Relaxed surfaces of ScPHfAs (R3m)

Miller indices refer to the conventional cell with roughly a = 3.8 Å, c = 18.5 Å. A slab's termination, or an adsorbate's site, needn't be the most stable one. Unless it was free, the lattice is the bulk crystal's, which may come from another functional.

A (10-14) slab (4 As, 4 Hf, 4 P and 4 Sc atoms), relaxed in RPBE with the first 8 atoms held:
16
Lattice="3.7997 0 0 0 7.6697 0 0 0 23.1944" pbc="T T F"
As 1.9 5.902 6.073
P 1.9 2.007 6.208
Hf 0 0.169 6.437
Sc 0 3.908 6.454
Hf 1.9 2.09 8.949
As 0 0.114 8.99
P 0 3.929 9.004
Sc 1.9 5.786 9.046
As 1.9 1.977 11.644
Hf 0 3.955 11.631
P 1.9 5.801 11.631
Sc 0 7.657 11.715
Hf 1.9 5.828 14.126
Sc 1.9 1.889 14.259
As 0 3.895 14.546
P 0 7.656 14.475

A (10-14) slab (4 As, 4 Hf, 4 P and 4 Sc atoms), relaxed in RPBE with the first 8 atoms held:
16
Lattice="3.7997 0 0 0 7.6697 0 0 0 23.1944" pbc="T T F"
As 0 3.905 6.115
P 0 0 6.181
Sc 1.9 1.901 6.395
Hf 1.9 5.841 6.507
Sc 0 7.668 8.949
As 1.9 1.996 9.005
Hf 0 3.973 9.046
P 1.9 5.811 8.991
As 0 0.133 11.618
Hf 1.9 2.159 11.701
P 0 3.96 11.65
Sc 1.9 5.77 11.653
Hf 0 0.196 14.178
Sc 0 3.93 14.204
P 1.9 2.029 14.441
As 1.9 5.93 14.59

A (10-14) slab with H added as an adsorbate (8 As, 1 H, 8 Hf, 8 P and 8 Sc atoms), relaxed in RPBE with the first 16 atoms held:
33
Lattice="7.5994 0 0 0 7.6697 0 0 0 23.1944" pbc="T T F"
As 0 3.905 6.115
As 3.8 3.905 6.115
P 0 0 6.181
P 3.8 0 6.181
Sc 1.9 1.901 6.395
Sc 5.7 1.901 6.395
Hf 1.9 5.841 6.507
Hf 5.7 5.841 6.507
Sc 0 7.668 8.949
Sc 3.8 7.668 8.949
As 1.9 1.996 9.005
As 5.7 1.996 9.005
Hf 0 3.973 9.046
Hf 3.8 3.973 9.046
P 1.9 5.811 8.991
P 5.7 5.811 8.991
As 3.8 0.117 11.628
P 3.8 3.934 11.643
As 0 0.114 11.665
Hf 1.868 2.108 11.71
Hf 5.732 2.108 11.71
P 0 3.943 11.663
Sc 1.88 5.784 11.66
Sc 5.72 5.784 11.66
Hf 3.8 0.171 14.194
Sc 0 3.913 14.234
Sc 3.8 3.916 14.197
Hf 0 0.168 14.443
P 1.925 2.026 14.422
P 5.674 2.026 14.422
As 1.922 5.882 14.572
As 5.678 5.882 14.572
H 0 0.351 16.301

A (10-14) slab with H added as an adsorbate (8 As, 1 H, 8 Hf, 8 P and 8 Sc atoms), relaxed in RPBE with the first 16 atoms held:
33
Lattice="7.5994 0 0 0 7.6697 0 0 0 23.1944" pbc="T T F"
As 1.9 5.902 6.073
As 5.7 5.902 6.073
P 1.9 2.007 6.208
P 5.7 2.007 6.208
Hf 0 0.169 6.437
Hf 3.8 0.169 6.437
Sc 0 3.908 6.454
Sc 3.8 3.908 6.454
Hf 1.9 2.09 8.949
Hf 5.7 2.09 8.949
As 0 0.114 8.99
As 3.8 0.114 8.99
P 0 3.929 9.004
P 3.8 3.929 9.004
Sc 1.9 5.786 9.046
Sc 5.7 5.786 9.046
As 5.7 1.972 11.631
Hf 0.015 3.956 11.636
Hf 3.785 3.956 11.636
P 5.7 5.796 11.643
As 1.9 1.971 11.655
P 1.9 5.792 11.677
Sc 0.017 7.642 11.726
Sc 3.783 7.642 11.726
Hf 5.7 5.829 14.145
Sc 5.7 1.889 14.24
Sc 1.9 1.897 14.281
Hf 1.9 5.836 14.382
P 3.824 0.008 14.456
P 7.575 0.008 14.456
As 3.82 3.877 14.523
As 7.579 3.877 14.523
H 1.9 5.856 16.25

A (10-14) slab with CO added as an adsorbate (8 As, 1 C, 8 Hf, 1 O, 8 P and 8 Sc atoms), relaxed in RPBE with the first 16 atoms held:
34
Lattice="7.5994 0 0 0 7.6697 0 0 0 23.1944" pbc="T T F"
As 1.9 5.902 6.073
As 5.7 5.902 6.073
P 1.9 2.007 6.208
P 5.7 2.007 6.208
Hf 0 0.169 6.437
Hf 3.8 0.169 6.437
Sc 0 3.908 6.454
Sc 3.8 3.908 6.454
Hf 1.9 2.09 8.949
Hf 5.7 2.09 8.949
As 0 0.114 8.99
As 3.8 0.114 8.99
P 0 3.929 9.004
P 3.8 3.929 9.004
Sc 1.9 5.786 9.046
Sc 5.7 5.786 9.046
As 1.9 1.974 11.641
As 5.7 1.977 11.633
Hf 0.018 3.969 11.646
Hf 3.782 3.969 11.646
P 1.9 5.801 11.608
P 5.7 5.797 11.626
Sc 0.017 7.632 11.729
Sc 3.783 7.632 11.729
Hf 5.7 5.825 14.118
Sc 1.9 1.883 14.249
Sc 5.7 1.871 14.24
Hf 1.9 5.812 14.196
As 3.815 3.873 14.541
As 7.584 3.873 14.541
P 3.816 7.66 14.468
P 7.583 7.66 14.468
C 1.9 5.823 16.481
O 1.9 5.815 17.633

A (10-14) slab with CO added as an adsorbate (8 As, 1 C, 8 Hf, 1 O, 8 P and 8 Sc atoms), relaxed in RPBE with the first 16 atoms held:
34
Lattice="7.5994 0 0 0 7.6697 0 0 0 23.1944" pbc="T T F"
As 0 3.905 6.115
As 3.8 3.905 6.115
P 0 0 6.181
P 3.8 0 6.181
Sc 1.9 1.901 6.395
Sc 5.7 1.901 6.395
Hf 1.9 5.841 6.507
Hf 5.7 5.841 6.507
Sc 0 7.668 8.949
Sc 3.8 7.668 8.949
As 1.9 1.996 9.005
As 5.7 1.996 9.005
Hf 0 3.973 9.046
Hf 3.8 3.973 9.046
P 1.9 5.811 8.991
P 5.7 5.811 8.991
As 0 0.121 11.591
As 3.8 0.131 11.616
P 3.8 3.946 11.645
P 0 3.958 11.649
Hf 1.871 2.128 11.716
Hf 5.729 2.128 11.716
Sc 1.884 5.788 11.666
Sc 5.716 5.788 11.666
Hf 0 0.205 14.246
Hf 3.8 0.196 14.173
Sc 0 3.929 14.197
Sc 3.8 3.93 14.198
P 1.915 2.04 14.445
P 5.685 2.04 14.445
As 1.912 5.916 14.581
As 5.688 5.916 14.581
C 0 0.195 16.546
O 0 0.2 17.697
